Relaxed structures from a DFT study of a Ga vacancy near the interface of Al2O3 on GaN(0001)

They can include metastable forms and reference structures, such as a clean host or a free molecule. Learned potentials proposed many of the starting structures, and made any amorphous part.

A periodic cell (Al52Ga74H4N75O79, charge -1), relaxed in r2SCAN:
284
Lattice="11.4785 0 0 -0.4415 11.47 0 -0.3313 -0.3754 23.6772" pbc="T T T"
N 5.561 3.208 0.031
N 7.848 5.448 0.02
N 0.783 10.028 0.048
N 8.733 2.395 0.11
N 2.531 3.957 0.142
N 10.932 4.732 0.123
N 6.942 8.501 0.148
N 6.535 0.1 0.226
N 0.314 1.62 0.17
N 4.73 6.199 0.225
N 3.896 9.298 0.209
N 1.68 7.013 0.254
N 10.026 7.781 0.31
N 9.139 10.825 0.295
Ga 5.153 1.407 0.648
Ga 2.14 2.116 0.676
Ga 7.357 3.695 0.665
Ga 10.468 2.951 0.765
Ga 1.199 5.213 0.795
Ga 9.545 5.951 0.823
Ga 2.542 10.549 0.772
Ga 10.95 11.269 0.807
Ga 8.285 0.671 0.858
Ga 4.316 4.455 0.926
Ga 6.533 6.696 0.858
Ga 3.484 7.498 0.945
Ga 0.335 8.289 0.859
Ga 8.647 9.016 0.92
Ga 5.652 9.753 0.859
N 5.189 1.281 2.622
N 2.052 2.061 2.629
N 7.43 3.661 2.649
N 10.502 2.906 2.717
N 1.18 5.219 2.726
N 6.608 6.732 2.725
N 2.528 10.559 2.732
N 10.927 11.293 2.747
N 8.276 0.628 2.786
N 9.603 5.944 2.768
N 3.355 7.544 2.801
N 0.305 8.264 2.792
N 8.685 9.041 2.842
N 5.633 9.761 2.794
N 4.254 4.241 2.902
Ga 5.715 3.025 3.215
Ga 2.403 3.845 3.242
Ga 3.423 0.86 3.315
Ga 0.318 1.604 3.349
Ga 6.507 0.065 3.369
Ga 8.733 2.421 3.357
Ga 10.916 4.698 3.377
Ga 7.785 5.466 3.354
Ga 1.695 6.997 3.395
Ga 10.018 7.743 3.388
Ga 6.899 8.422 3.423
Ga 3.851 9.223 3.397
Ga 0.787 10.035 3.398
Ga 9.158 10.81 3.402
Ga 4.308 4.436 4.953
N 5.7 3.112 5.193
N 2.458 3.909 5.221
N 6.511 0.107 5.329
N 3.425 0.874 5.284
N 0.335 1.638 5.313
N 8.746 2.421 5.32
N 10.92 4.711 5.34
N 7.821 5.478 5.334
N 1.657 6.997 5.371
N 10.043 7.768 5.355
N 6.902 8.466 5.403
N 3.866 9.231 5.384
N 0.778 10.061 5.356
N 9.165 10.823 5.36
Ga 5.183 1.407 5.905
Ga 2.108 2.159 5.924
Ga 7.405 3.695 5.906
Ga 1.216 5.218 5.943
Ga 8.28 0.64 5.95
Ga 10.509 2.925 5.962
Ga 9.595 5.989 5.962
Ga 0.328 8.283 5.987
Ga 8.709 9.033 5.977
Ga 5.62 9.803 5.983
Ga 2.547 10.568 5.966
Ga 10.939 11.34 5.986
Ga 6.519 6.681 6.093
Ga 3.382 7.467 6.088
N 4.629 5.79 6.227
N 4.411 4.88 7.635
N -0.056 -0.057 7.949
N 8.301 0.694 7.911
N 5.177 1.537 7.859
N 2.131 2.28 7.891
N 10.533 2.972 7.931
N 7.453 3.784 7.868
N 1.212 5.319 7.932
N 9.625 6.045 7.924
N 8.786 9.13 7.938
N 5.635 9.93 7.94
N 2.532 10.691 7.923
N 6.608 6.895 8.015
N 3.401 7.678 8.017
N 0.343 8.347 7.954
Ga 5.652 3.36 8.351
Ga 2.61 4.095 8.394
Ga 6.512 0.266 8.538
Ga 3.43 0.998 8.549
Ga 8.748 2.477 8.518
Ga 0.378 1.715 8.604
Ga 10.918 4.769 8.561
Ga 7.879 5.56 8.586
Ga 4.815 6.499 8.596
Ga 1.661 7.105 8.609
Ga 10.07 7.816 8.592
Ga 7.014 8.7 8.559
Ga 3.859 9.457 8.579
Ga 0.797 10.119 8.611
Ga 9.214 10.918 8.575
N 5.616 3.344 10.317
N 2.64 4.045 10.404
N 6.492 0.31 10.489
N 3.402 0.981 10.508
N 8.743 2.495 10.459
N 10.892 4.776 10.541
N 7.834 5.567 10.542
N 4.797 6.399 10.484
N 7.006 8.73 10.491
N 3.863 9.445 10.519
N 9.233 10.931 10.53
N 0.365 1.683 10.608
N 1.701 7.074 10.591
N 10.077 7.788 10.555
N 0.814 10.059 10.581
Ga 7.383 3.754 11.017
Ga 1.242 5.249 10.976
Ga 5.151 1.596 11.102
Ga 10.48 2.963 11.122
Ga 4.387 4.617 11.059
Ga 6.548 6.921 11.094
Ga 3.484 7.66 11.122
Ga 8.794 9.157 11.114
Ga 5.646 9.987 11.079
Ga 8.288 0.717 11.16
Ga 2.143 2.283 11.158
Ga 2.542 10.679 11.209
Ga -0.051 -0.153 11.294
Ga 9.557 6.047 11.285
Ga 0.342 8.281 11.269
H 8.316 0.669 12.694
O 7.302 3.395 12.844
O 1.1 5.051 12.811
O 4.817 1.981 12.88
O 4.753 4.8 12.913
O 6.609 7.399 12.862
O 3.888 7.557 12.917
O 9.092 8.988 12.941
O 5.372 10.02 12.899
O 1.854 2.507 13.011
O 10.386 3.018 13.061
O 9.052 6.146 13.142
O -0.234 10.729 13.09
O 2.57 10.866 13.098
O 0.231 7.879 13.18
Al 5.598 3.326 13.732
Al 8.17 7.69 13.685
Al 0.499 3.614 13.772
Al 5.324 8.4 13.825
Al 8.708 2.908 13.864
Al 4.029 6.098 13.917
Al 0.837 6.388 13.931
Al 4.18 10.89 13.937
Al 10.585 9.228 14.08
Al 1.136 11.167 14.314
Al 2.82 2.426 14.524
O 8.637 1.333 14.737
O -0.286 5.231 14.814
O 2.426 6.201 14.751
Al 9.34 5.732 14.923
O 6.976 8.628 14.873
O 5.502 0.505 15.001
O 4.122 3.584 14.996
O 4.268 9.433 14.986
O 0.396 0.811 15.148
O 5.091 6.865 15.066
O 9.639 7.624 15.113
O 3.008 0.774 15.225
O 6.653 2.981 15.206
O 8.969 4.013 15.169
O 0.708 9.655 15.243
O 9.445 10.253 15.23
O 1.339 3.16 15.344
Al 10.129 0.513 15.358
Al 7.008 1.177 15.586
O 7.525 5.935 15.667
Al 7.971 9.639 15.966
Al 6.505 7.318 16.14
Al 7.456 4.212 16.291
Al 4.476 0.846 16.505
Al 2.417 6.486 16.506
Al 0.614 1.966 16.632
Al -0.152 5.046 16.626
O 7.237 11.092 16.551
Al 4.336 3.954 16.731
Al 4.067 9.154 16.673
O 10.308 1.432 16.838
O 2.577 8.215 16.824
O 9.732 5.803 16.949
O 0.74 6.488 16.888
Al 0.97 9.101 16.896
Al 9.619 7.588 17.037
O 7.971 8.263 17.096
O 6.139 1.438 17.204
O 3.8 2.363 17.297
O 5.918 4.496 17.375
O 3.218 5.203 17.397
O 5.324 8.046 17.355
O 10.761 8.887 17.441
O -0.01 3.536 17.506
O 3.963 10.754 17.459
O 8.503 3.8 17.765
Al 9.552 2.437 18.038
Al 7.128 0.355 18.081
O 1.483 1.347 18.095
O 1.546 9.835 18.481
Al 9.052 5.334 18.705
O 8.479 1.169 18.766
Al 3.322 2.31 19.003
O 9.687 7.19 18.995
Al 5.054 7.645 19.069
Al 10.255 9.28 19.13
Al 1.514 -0.042 19.21
Al 5.882 4.613 19.218
O 5.891 10.772 19.249
O 2.131 3.653 19.328
O 8.659 10.093 19.342
O -0.649 10.995 19.315
Al 0.312 3.446 19.395
O 10.703 4.932 19.442
Al 2.918 5.294 19.398
O 4.633 5.976 19.397
O 3.726 8.782 19.397
Al 4.073 10.623 19.372
O 10.561 2.17 19.506
O 1.663 6.612 19.464
O 3.38 0.583 19.605
Al 9.844 0.472 19.689
O 4.808 3.238 19.686
O 7.528 5.173 19.71
Al 1.93 8.42 19.66
Al -0.208 6.636 19.83
O 6.477 8.064 19.94
Al 7.094 9.656 19.872
O 0.102 8.469 20.076
O 1.564 -0.32 21.136
O 0.546 3.605 21.321
O 3.042 5.092 21.319
O 3.956 10.565 21.318
O 9.3 0.583 21.414
O 6.703 2.052 21.376
O 5.785 4.742 21.536
O 2.028 8.615 21.473
O 3.387 2.252 21.563
Al 5.219 2.918 21.603
O 8.953 3.806 21.57
O 10.759 6.278 21.559
O 7.224 9.72 21.637
Al 3.149 0.409 21.686
Al 7.589 5.094 21.681
O 8.008 6.886 21.72
O 4.806 7.583 21.746
O 10.01 9.22 21.736
Al 0.465 9.551 21.787
Al 8.328 2.089 21.911
Al 2.235 3.615 21.935
Al 10.593 4.476 21.93
Al 6.611 8.024 21.909
Al 3.648 8.948 22.048
Al 4.458 5.846 22.062
Al 9.609 7.484 22.168
Al 8.746 10.43 22.159
H -0.06 1.212 22.827
H 6.26 -0.336 22.886
H 1.371 6.685 22.913
N 3.079 0.438 23.64

A periodic cell (Al52Ga74H4N75O79, charge -1), relaxed in r2SCAN:
284
Lattice="11.4785 0 0 -0.4415 11.47 0 -0.3313 -0.3754 23.6772" pbc="T T T"
N 7.864 5.494 0.021
N 0.8 10.084 0.042
N 8.745 2.455 0.111
N 2.516 4.002 0.062
N 10.953 4.783 0.133
N 6.962 8.561 0.139
N 6.544 0.176 0.237
N 0.339 1.683 0.196
N 4.751 6.26 0.166
N 1.69 7.054 0.245
N 3.913 9.362 0.191
N 10.047 7.829 0.298
N 9.158 10.885 0.29
Ga 5.165 1.492 0.683
Ga 2.163 2.199 0.713
Ga 7.356 3.741 0.675
Ga 10.478 3.006 0.779
Ga 4.312 4.466 0.758
Ga 1.23 5.242 0.807
Ga 9.568 6.001 0.818
Ga 6.548 6.748 0.794
Ga 0.354 8.345 0.844
Ga 5.671 9.827 0.834
Ga 2.556 10.621 0.758
Ga 10.971 11.332 0.807
Ga 8.305 0.731 0.859
Ga 3.497 7.555 0.863
Ga 8.678 9.075 0.899
N 4.261 4.294 2.631
N 5.201 1.434 2.669
N 2.098 2.19 2.679
N 10.504 2.968 2.729
N 7.407 3.726 2.672
N 1.223 5.26 2.748
N 6.714 6.841 2.673
N 3.315 7.683 2.728
N 2.544 10.643 2.718
N 10.959 11.371 2.747
N 8.297 0.696 2.785
N 9.627 6.004 2.764
N 0.34 8.329 2.777
N 8.734 9.105 2.818
N 5.657 9.864 2.769
Ga 3.442 0.955 3.345
Ga 5.647 3.245 3.338
Ga 6.519 0.184 3.377
Ga 0.353 1.694 3.366
Ga 8.728 2.489 3.377
Ga 2.564 3.992 3.363
Ga 10.95 4.743 3.397
Ga 7.819 5.499 3.373
Ga 1.69 7.032 3.41
Ga 10.047 7.797 3.395
Ga 6.942 8.552 3.415
Ga 3.884 9.349 3.389
Ga 0.805 10.106 3.404
Ga 9.185 10.887 3.407
N 6.524 0.186 5.328
N 3.428 0.946 5.308
N 0.349 1.694 5.327
N 8.743 2.474 5.336
N 5.652 3.226 5.299
N 2.539 3.986 5.323
N 7.858 5.516 5.324
N 10.062 7.809 5.349
N 3.87 9.375 5.338
N 10.949 4.748 5.352
N 1.657 7.045 5.356
N 6.974 8.6 5.358
N 0.788 10.108 5.352
N 9.19 10.887 5.356
N 4.763 6.31 5.506
Ga 5.191 1.457 5.949
Ga 4.323 4.525 5.893
Ga 6.524 6.799 5.935
Ga 3.441 7.57 5.936
Ga -0.082 -0.082 5.996
Ga 8.292 0.686 5.968
Ga 2.109 2.211 5.974
Ga 10.511 2.965 5.984
Ga 7.406 3.745 5.958
Ga 1.234 5.264 5.993
Ga 9.613 6.024 5.969
Ga 0.345 8.322 5.99
Ga 8.746 9.095 5.977
Ga 5.638 9.871 5.966
Ga 2.549 10.638 5.976
N 8.296 0.673 7.924
N 5.178 1.452 7.901
N 2.096 2.203 7.941
N 10.52 2.953 7.95
N 7.418 3.741 7.913
N 4.312 4.5 7.878
N 9.614 6.023 7.925
N 6.564 6.824 7.913
N 3.412 7.594 7.92
N 0.344 8.318 7.949
N 8.77 9.098 7.932
N 5.635 9.887 7.918
N 2.532 10.639 7.93
N -0.072 -0.092 7.956
N 1.219 5.263 7.97
Ga 4.77 6.307 8.447
Ga 8.738 2.456 8.546
Ga 5.634 3.238 8.504
Ga 2.576 3.982 8.541
Ga 6.982 8.62 8.518
Ga 3.862 9.37 8.542
Ga 6.513 0.207 8.558
Ga 3.425 0.938 8.583
Ga 0.352 1.672 8.63
Ga 10.909 4.751 8.581
Ga 7.847 5.533 8.56
Ga 1.677 7.062 8.577
Ga 10.066 7.791 8.587
Ga 0.793 10.087 8.614
Ga 9.197 10.884 8.58
N 5.633 3.257 10.438
N 4.783 6.326 10.396
N 6.488 0.257 10.51
N 3.4 0.931 10.544
N 8.741 2.456 10.487
N 2.601 3.979 10.509
N 7.818 5.536 10.528
N 10.071 7.757 10.546
N 6.992 8.675 10.455
N 3.855 9.384 10.488
N 9.22 10.891 10.53
N 0.347 1.639 10.632
N 10.877 4.746 10.561
N 1.696 7.033 10.569
N 0.804 10.023 10.583
Ga 1.226 5.219 11.004
Ga 10.476 2.931 11.143
Ga 7.393 3.724 11.052
Ga 4.379 4.568 11.059
Ga 6.509 6.874 11.059
Ga 3.494 7.589 11.075
Ga 8.775 9.114 11.092
Ga 5.635 9.929 11.061
Ga 8.281 0.672 11.18
Ga 5.146 1.527 11.173
Ga 2.125 2.219 11.202
Ga 2.54 10.617 11.209
Ga 9.537 6.023 11.276
Ga 0.341 8.241 11.255
Ga -0.509 11.274 11.298
H 8.315 0.616 12.714
O 1.1 5.03 12.839
O 6.582 7.386 12.831
O 7.314 3.374 12.879
O 4.765 4.781 12.914
O 3.882 7.513 12.884
O 9.073 8.967 12.925
O 5.341 10.003 12.881
O 4.788 1.939 12.953
O 1.836 2.455 13.045
O 10.395 3.005 13.086
O 9.034 6.135 13.14
O -0.248 10.709 13.096
O 2.558 10.844 13.098
O 0.224 7.859 13.169
Al 5.6 3.316 13.744
Al 8.139 7.675 13.658
Al 0.511 3.59 13.79
Al 5.295 8.385 13.802
Al 8.726 2.908 13.884
Al 4.025 6.073 13.912
Al 0.835 6.381 13.937
Al 4.17 10.897 13.938
Al 10.568 9.204 14.071
Al 1.13 11.147 14.305
Al 2.846 2.406 14.524
O 8.645 1.336 14.751
O -0.291 5.239 14.831
O 2.425 6.205 14.759
Al 9.339 5.741 14.919
O 6.965 8.623 14.852
O 5.526 0.474 15.018
O 4.118 3.601 15.002
O 4.252 9.422 14.973
O 5.08 6.86 15.059
O 9.649 7.632 15.106
O 0.41 0.795 15.162
O 3.035 0.756 15.23
O 6.643 2.982 15.231
O 8.971 4.021 15.184
O 0.712 9.638 15.237
O 9.439 10.251 15.217
Al 10.139 0.508 15.363
O 1.361 3.152 15.358
Al 7.016 1.18 15.593
O 7.524 5.944 15.655
Al 7.958 9.643 15.942
Al 6.498 7.322 16.125
Al 7.456 4.224 16.293
Al 4.49 0.847 16.507
Al 2.418 6.498 16.508
Al 0.624 1.975 16.63
Al -0.161 5.07 16.636
O 7.248 11.096 16.557
Al 4.342 3.967 16.732
Al 4.069 9.163 16.663
O 10.319 1.445 16.835
O 2.584 8.223 16.841
O 0.743 6.503 16.904
Al 0.976 9.111 16.894
O 9.725 5.831 16.955
Al 9.62 7.618 17.025
O 7.967 8.275 17.082
O 6.144 1.444 17.211
O 3.812 2.374 17.296
O 5.326 8.058 17.348
O 5.921 4.527 17.376
O 3.225 5.22 17.41
O 10.766 8.912 17.437
O -0.01 3.554 17.502
O 3.974 10.757 17.459
O 8.504 3.822 17.771
Al 9.558 2.46 18.026
Al 7.143 0.369 18.08
O 1.49 1.379 18.103
O 1.554 9.859 18.477
Al 9.06 5.366 18.695
O 8.492 1.189 18.758
Al 3.327 2.332 18.998
O 9.695 7.231 18.997
Al 5.069 7.682 19.066
Al 10.267 9.306 19.124
Al 1.529 -0.016 19.207
Al 5.896 4.646 19.212
O 2.136 3.678 19.34
O 8.675 10.125 19.341
O 5.902 10.797 19.252
O -0.633 11.021 19.321
Al 0.309 3.475 19.382
O 10.713 4.971 19.423
Al 2.926 5.325 19.375
O 4.645 6.014 19.41
O 3.742 8.815 19.413
Al 4.086 10.654 19.364
O 10.562 2.201 19.5
O 1.674 6.646 19.459
O 3.391 0.605 19.59
Al 9.859 0.504 19.682
O 4.819 3.272 19.675
O 7.541 5.215 19.704
Al 1.941 8.45 19.655
Al -0.198 6.669 19.816
O 6.498 8.098 19.933
Al 7.112 9.69 19.866
O 0.113 8.502 20.078
O 1.581 -0.278 21.14
O 6.743 2.09 21.327
O 0.532 3.635 21.298
O 3.048 5.135 21.294
O 3.973 10.621 21.321
O 9.324 0.628 21.413
O 3.397 2.285 21.531
O 5.807 4.78 21.515
O 2.04 8.655 21.47
Al 5.25 2.94 21.569
O 8.969 3.856 21.574
O 10.775 6.314 21.552
O 7.243 9.763 21.631
Al 3.162 0.457 21.692
Al 7.607 5.135 21.661
O 8.023 6.927 21.72
O 4.826 7.642 21.731
O 10.025 9.263 21.738
Al 0.478 9.594 21.777
Al 8.352 2.134 21.903
Al 2.23 3.645 21.866
Al 10.608 4.518 21.937
Al 6.63 8.072 21.894
Al 4.476 5.897 21.989
Al 3.664 9.002 22.024
Al 9.628 7.525 22.153
Al 8.764 10.478 22.152
H 6.25 -0.229 22.894
H -0.015 1.288 22.852
H 1.36 6.701 22.902
N 5.269 2.863 23.62
N 3.097 0.512 23.656

A periodic cell (Al52Ga74H4N75O79, charge +1), relaxed in r2SCAN:
284
Lattice="11.4785 0 0 -0.4415 11.47 0 -0.3313 -0.3754 23.6772" pbc="T T T"
N 0.808 10.088 0.04
N 8.743 2.462 0.112
N 2.541 4.01 0.085
N 10.969 4.786 0.12
N 7.888 5.499 0.056
N 6.546 0.165 0.235
N 0.343 1.69 0.186
N 4.806 6.265 0.246
N 6.985 8.546 0.173
N 3.915 9.345 0.212
N 1.726 7.059 0.277
N 10.068 7.836 0.29
N 9.165 10.895 0.283
Ga 5.167 1.484 0.669
Ga 2.167 2.198 0.697
Ga 7.354 3.739 0.665
Ga 2.56 10.623 0.746
Ga 8.305 0.736 0.841
Ga 10.482 3.011 0.758
Ga 4.325 4.47 0.808
Ga 1.239 5.242 0.797
Ga 9.608 6.008 0.795
Ga 6.61 6.747 0.809
Ga 0.372 8.354 0.828
Ga 5.676 9.821 0.825
Ga 10.98 11.339 0.789
Ga 3.526 7.546 0.909
Ga 8.714 9.091 0.877
N 5.203 1.416 2.667
N 2.09 2.191 2.671
N 10.49 2.975 2.715
N 7.379 3.79 2.673
N 4.266 4.388 2.721
N 1.208 5.262 2.747
N 9.615 6.028 2.748
N 2.548 10.633 2.716
N 10.95 11.371 2.736
N 8.284 0.712 2.774
N 3.395 7.6 2.816
N 0.356 8.334 2.768
N 8.731 9.098 2.803
N 5.672 9.8 2.768
Ga 3.432 0.95 3.324
Ga 0.34 1.695 3.344
Ga 5.629 3.225 3.307
Ga 2.535 3.978 3.335
Ga 7.773 5.624 3.255
Ga 6.976 8.465 3.331
Ga 6.52 0.159 3.353
Ga 8.71 2.519 3.353
Ga 10.927 4.748 3.372
Ga 1.673 7.032 3.383
Ga 10.07 7.812 3.367
Ga 3.872 9.352 3.363
Ga 0.801 10.114 3.389
Ga 9.173 10.898 3.382
N 4.791 6.331 3.866
N 4.614 6.288 5.053
N 6.515 0.169 5.309
N 3.414 0.949 5.298
N 0.324 1.69 5.311
N 8.722 2.48 5.316
N 5.642 3.215 5.286
N 2.499 3.979 5.315
N 10.925 4.743 5.334
N 7.817 5.527 5.252
N 1.62 7.036 5.346
N 10.04 7.809 5.328
N 6.947 8.576 5.301
N 3.858 9.375 5.328
N 0.773 10.107 5.343
N 9.171 10.889 5.335
Ga 5.184 1.42 5.941
Ga 7.398 3.742 5.934
Ga 4.249 4.316 5.944
Ga 9.615 6.021 5.942
Ga 11.377 -0.082 5.988
Ga 8.279 0.69 5.954
Ga 2.068 2.181 5.971
Ga 10.491 2.959 5.975
Ga 1.194 5.255 5.997
Ga 6.728 6.853 6.017
Ga 3.272 7.697 5.987
Ga 0.303 8.336 5.987
Ga 8.749 9.113 5.955
Ga 5.627 9.87 5.952
Ga 2.521 10.659 5.973
N 4.302 4.521 7.839
N -0.086 -0.096 7.943
N 8.283 0.672 7.906
N 5.165 1.453 7.886
N 2.084 2.2 7.93
N 10.507 2.952 7.935
N 7.405 3.747 7.885
N 9.586 6.022 7.896
N 6.522 6.814 7.89
N 3.414 7.572 7.884
N 0.332 8.315 7.937
N 8.747 9.09 7.906
N 5.624 9.881 7.895
N 2.522 10.63 7.919
N 1.199 5.261 7.96
Ga 8.729 2.451 8.539
Ga 5.635 3.23 8.502
Ga 2.545 3.977 8.548
Ga 4.748 6.3 8.487
Ga 6.969 8.641 8.532
Ga 3.858 9.379 8.546
Ga 6.505 0.208 8.554
Ga 3.412 0.934 8.586
Ga 0.334 1.668 8.634
Ga 10.884 4.746 8.582
Ga 7.842 5.513 8.575
Ga 1.648 7.053 8.587
Ga 10.049 7.788 8.584
Ga 0.776 10.087 8.618
Ga 9.184 10.883 8.578
N 5.622 3.259 10.419
N 4.771 6.322 10.396
N 6.979 8.667 10.448
N 6.478 0.251 10.495
N 3.391 0.926 10.534
N 8.731 2.454 10.473
N 2.594 3.978 10.497
N 7.804 5.536 10.519
N 10.059 7.753 10.532
N 3.846 9.375 10.474
N 9.208 10.886 10.521
N 0.336 1.637 10.624
N 10.864 4.747 10.55
N 1.69 7.031 10.555
N 0.792 10.02 10.575
Ga 1.213 5.217 11.007
Ga 10.466 2.929 11.149
Ga 7.384 3.717 11.053
Ga 4.369 4.557 11.074
Ga 6.5 6.871 11.079
Ga 3.48 7.59 11.09
Ga 8.767 9.112 11.1
Ga 5.623 9.929 11.07
Ga 8.271 0.67 11.178
Ga 5.138 1.522 11.168
Ga 2.115 2.212 11.205
Ga 2.528 10.613 11.211
Ga 9.529 6.023 11.285
Ga 0.328 8.24 11.258
Ga -0.519 11.271 11.305
H 8.3 0.611 12.709
O 1.102 5.034 12.832
O 6.583 7.394 12.833
O 4.787 1.941 12.937
O 7.314 3.37 12.869
O 4.774 4.783 12.907
O 3.884 7.51 12.882
O 9.074 8.963 12.921
O 5.324 10.008 12.878
O 1.836 2.459 13.037
O 10.392 3.009 13.078
O 9.033 6.132 13.132
O -0.252 10.71 13.094
O 2.551 10.833 13.085
O 0.224 7.852 13.154
Al 5.604 3.308 13.748
Al 8.141 7.674 13.671
Al 0.509 3.596 13.795
Al 5.294 8.396 13.814
Al 8.722 2.905 13.892
Al 4.032 6.072 13.917
Al 0.843 6.384 13.941
Al 4.155 10.913 13.95
Al 10.568 9.201 14.081
Al 1.132 11.132 14.311
Al 2.848 2.396 14.518
O 8.661 1.329 14.746
O -0.279 5.232 14.828
O 2.434 6.2 14.757
Al 9.348 5.739 14.919
O 6.967 8.629 14.853
O 5.545 0.479 15.012
O 4.126 3.594 14.989
O 4.25 9.432 14.975
O 5.086 6.867 15.057
O 9.653 7.629 15.098
O 3.063 0.736 15.202
O 0.429 0.779 15.186
O 6.665 2.978 15.217
O 8.981 4.022 15.183
O 0.711 9.613 15.228
O 9.444 10.25 15.219
Al 10.153 0.507 15.375
O 1.369 3.142 15.352
Al 7.035 1.175 15.595
O 7.533 5.949 15.644
Al 7.963 9.646 15.947
Al 6.505 7.324 16.127
Al 7.465 4.227 16.285
Al 4.513 0.847 16.506
Al 2.431 6.503 16.507
Al 0.635 1.986 16.642
Al -0.144 5.084 16.637
O 7.26 11.099 16.566
Al 4.338 3.967 16.721
Al 4.079 9.17 16.667
O 10.331 1.468 16.836
O 2.601 8.224 16.846
O 0.747 6.536 16.881
Al 0.978 9.085 16.89
O 9.737 5.83 16.956
Al 9.624 7.616 17.027
O 7.973 8.273 17.082
O 6.158 1.451 17.21
O 3.816 2.371 17.282
O 5.337 8.063 17.349
O 5.922 4.527 17.354
O 3.224 5.216 17.409
O 10.765 8.913 17.437
O 0.027 3.576 17.511
O 3.989 10.762 17.467
O 8.506 3.828 17.773
Al 9.551 2.461 18.035
Al 7.146 0.372 18.087
O 1.515 1.403 18.128
O 1.559 9.854 18.474
Al 9.067 5.366 18.697
O 8.497 1.188 18.766
Al 3.309 2.324 18.978
O 9.7 7.221 19.003
Al 5.077 7.679 19.062
Al 10.276 9.315 19.121
Al 1.538 -0.02 19.208
Al 5.895 4.641 19.179
O 5.911 10.8 19.265
O -0.626 11.03 19.31
Al 0.323 3.474 19.386
O 2.152 3.686 19.368
Al 2.941 5.329 19.389
O 4.658 6.011 19.407
O 3.752 8.812 19.43
O 8.685 10.124 19.376
Al 4.097 10.652 19.371
O 10.565 2.208 19.502
O 10.71 4.962 19.455
O 1.679 6.642 19.462
O 3.404 0.604 19.609
Al 9.868 0.51 19.687
O 4.82 3.278 19.674
O 7.534 5.21 19.703
Al 1.949 8.448 19.655
Al -0.19 6.67 19.82
O 6.496 8.096 19.95
Al 7.113 9.69 19.88
O 0.117 8.506 20.08
O 1.586 -0.281 21.14
O 6.734 2.089 21.348
O 0.547 3.625 21.314
O 3.067 5.148 21.334
O 3.98 10.611 21.34
O 9.327 0.635 21.419
O 2.042 8.643 21.479
O 3.414 2.287 21.556
Al 5.243 2.946 21.559
O 8.965 3.864 21.586
O 5.815 4.779 21.561
Al 7.608 5.135 21.63
O 10.795 6.321 21.561
Al 3.172 0.456 21.679
O 8.032 6.919 21.732
O 10.035 9.266 21.747
O 7.243 9.75 21.654
O 4.838 7.631 21.773
Al 0.484 9.592 21.767
Al 8.35 2.137 21.898
Al 2.247 3.647 21.873
Al 10.618 4.522 21.911
Al 6.636 8.058 21.89
Al 4.496 5.891 22.045
Al 3.665 8.991 22.031
Al 9.642 7.529 22.141
Al 8.771 10.479 22.14
H -0.01 1.294 22.841
H 6.246 -0.246 22.89
H 1.423 6.72 22.934
N 3.1 0.509 23.656
N 5.265 2.868 23.656
